Relaxed surfaces of BaLaTi2N4 (P4/nmm)

Miller indices refer to the conventional cell with roughly a = 3.9 Å, c = 15.6 Å. A slab's termination, or an adsorbate's site, needn't be the most stable one. Unless it was free, the lattice is the bulk crystal's, which may come from another functional.

A (001) slab (2 Ba, 2 La, 8 N and 4 Ti atoms), relaxed in r2SCAN:
16
Lattice="3.91 0 0 0 3.91 0 0 0 28.9239" pbc="T T F"
Ba 0.978 0.978 7.712
N 2.933 2.933 8.253
Ti 2.933 2.933 10.047
N 2.933 0.978 10.758
N 0.978 2.933 10.758
Ti 0.978 0.978 11.307
N 0.978 0.978 13.221
La 2.933 2.933 13.244
La 0.978 0.978 15.68
N 2.933 2.933 15.703
Ti 2.933 2.933 17.617
N 2.933 0.978 18.166
N 0.978 2.933 18.166
Ti 0.978 0.978 18.877
N 0.978 0.978 20.671
Ba 2.933 2.933 21.212

A (001) slab with La4N4 beyond the crystal's formula (4 Ba, 8 La, 20 N and 8 Ti atoms), relaxed in r2SCAN:
40
Lattice="5.5296 0 0 0 5.5296 0 0 0 34.232" pbc="T T F"
La 1.274 2.873 7.98
La 4.258 5.421 7.979
N 4.361 2.976 8.199
N 1.171 5.318 8.199
La 1.406 0.021 10.453
La 4.126 2.743 10.453
N 1.373 2.772 10.452
N 4.159 5.522 10.452
Ti 1.377 2.77 12.373
Ti 4.155 5.524 12.373
N 0.001 1.382 12.937
N 2.766 1.382 12.911
N 2.766 4.147 12.928
N 0.001 4.147 13.013
Ti 1.387 0.002 13.637
Ti 4.144 2.762 13.637
N 1.403 0.014 15.457
N 4.127 2.751 15.457
Ba 1.371 2.771 15.778
Ba 4.159 5.523 15.778
Ba 4.137 2.775 18.455
Ba 1.392 5.52 18.454
N 4.164 0.019 18.775
N 1.365 2.746 18.775
Ti 4.15 0.004 20.595
Ti 1.378 2.762 20.595
N 2.764 4.148 21.218
N 2.764 1.383 21.308
N 5.529 1.383 21.321
N 5.529 4.148 21.293
Ti 4.14 2.772 21.859
Ti 1.387 5.523 21.859
La 4.167 0.024 23.778
La 1.361 2.742 23.779
N 4.139 2.776 23.779
N 1.389 5.518 23.78
N 1.587 2.983 26.033
N 3.94 5.311 26.032
La 4.039 2.877 26.252
La 1.488 5.418 26.252

A (001) slab with Ba4La4N6 beyond the crystal's formula (8 Ba, 8 La, 22 N and 8 Ti atoms), relaxed in r2SCAN:
46
Lattice="3.91 0 0 0 7.8201 0 0 0 44.7786" pbc="T T F"
Ba 0.978 2.7 10.27
Ba 0.978 7.058 10.269
N 2.933 0.969 10.813
La 2.933 0.968 13.128
La 2.933 4.88 13.205
N 0.978 2.984 13.377
N 0.978 6.78 13.377
La 0.978 2.917 15.659
N 2.933 4.883 15.726
La 0.978 6.849 15.659
N 2.933 0.973 15.807
Ti 2.933 4.884 17.639
Ti 2.933 0.974 17.678
N 2.933 2.94 18.242
N 0.978 4.884 18.22
N 2.933 6.83 18.239
N 0.978 0.975 18.28
Ti 0.978 2.935 18.917
Ti 0.978 6.834 18.915
N 0.978 2.937 20.741
N 0.978 6.832 20.738
Ba 2.933 0.976 21.036
Ba 2.933 4.886 21.047
Ba 0.978 2.934 23.743
Ba 0.978 6.844 23.732
N 2.933 0.973 24.038
N 2.933 4.898 24.04
Ti 2.933 0.975 25.862
Ti 2.933 4.896 25.864
N 0.978 0.971 26.537
N 2.933 2.935 26.499
N 0.978 4.9 26.539
N 2.933 6.846 26.558
Ti 0.978 2.936 27.101
Ti 0.978 6.846 27.14
N 0.978 2.937 28.972
La 2.933 0.993 29.12
La 2.933 4.881 29.119
N 0.978 6.847 29.053
N 2.933 0.926 31.402
N 2.933 4.95 31.402
La 0.978 6.85 31.574
La 0.978 2.942 31.651
N 0.978 2.941 33.965
Ba 2.933 1.21 34.509
Ba 2.933 4.672 34.51
